Relaxed point defects in Al4C3 (R-3m)

Each is one defect in a periodic cell, named by the atoms that it adds and removes. Nearby atoms may have rearranged, and its site needn't be the most stable one. Unless it was free, the lattice is the bulk crystal's, which may come from another functional.

One C vacancy (Al48C35), relaxed in r2SCAN+rVV10:
83
Lattice="5.0008 -8.6616 0 1.6669 6.7368 8.3093 -13.3354 9.624 8.3093" pbc="T T T"
C 0.003 -1.947 2.845
C -1.685 0.976 2.845
C 1.675 -4.807 2.931
Al -0.006 -0.003 3.007
Al 1.669 -2.884 3.228
Al -1.663 2.887 3.228
Al 0.01 -1.776 4.984
Al -1.533 0.896 4.984
Al 1.51 0.872 4.983
Al -3.329 -1.922 5.063
Al 3.33 -1.924 5.058
Al -4.966 0.956 5.07
Al -0.001 3.846 5.058
Al -6.656 3.883 5.07
Al -3.331 3.851 5.056
C 5.002 -2.887 5.398
C 1.635 -2.837 5.391
C -3.245 0.002 5.393
C 3.239 -0.001 5.39
C -1.639 2.835 5.391
C 1.619 2.806 5.39
C -4.999 2.888 5.403
C -6.622 5.851 5.393
Al -6.651 -0.016 7.31
Al -3.28 0.014 7.318
Al 3.264 0.021 7.31
Al -1.659 2.841 7.317
Al 1.65 2.817 7.31
Al -8.34 2.909 7.31
Al -4.977 2.901 7.313
Al -10.004 5.773 7.316
Al -6.629 5.813 7.318
Al -3.37 5.804 7.317
Al -0.012 5.767 7.312
Al 0 0 7.383
C -4.989 0.957 8.288
C -3.337 3.848 8.305
C -0.009 3.835 8.293
C -6.667 3.862 8.288
C -8.318 6.746 8.31
C -1.684 6.737 8.293
C -1.689 0.98 8.386
C 1.691 0.976 8.393
C -4.997 6.709 8.386
Al -6.646 1.937 9.241
Al 1.67 4.771 9.243
Al -0.034 7.723 9.243
Al -3.34 1.925 9.323
Al -0.005 1.937 9.335
Al 3.339 1.928 9.322
Al -8.321 4.825 9.288
Al -5.004 4.806 9.323
Al -1.686 4.801 9.283
Al -9.983 7.704 9.288
Al -6.669 7.698 9.336
Al -3.326 7.689 9.335
C -11.66 10.591 11.149
C -0.002 1.931 11.243
C -8.332 4.815 11.206
C -5.007 4.798 11.239
C -1.668 4.811 11.203
C -9.998 7.7 11.206
C -6.66 7.704 11.242
C -3.329 7.694 11.243
C -8.35 10.588 11.239
Al -6.674 3.835 11.535
Al 0.004 3.859 11.539
Al -1.656 6.735 11.539
Al -10.017 9.626 11.535
Al -3.333 3.85 11.562
Al -8.329 6.74 11.554
Al -4.996 6.725 11.569
Al -6.676 9.634 11.569
Al -3.333 9.624 11.56
Al -5.022 4.772 13.375
Al -6.655 7.707 13.384
Al -8.38 10.588 13.375
C -4.987 6.714 13.711
C -6.681 9.648 13.711
C -8.332 12.513 13.713
C -6.672 7.697 16.601
C -8.34 10.598 16.601
C -9.994 13.463 16.601
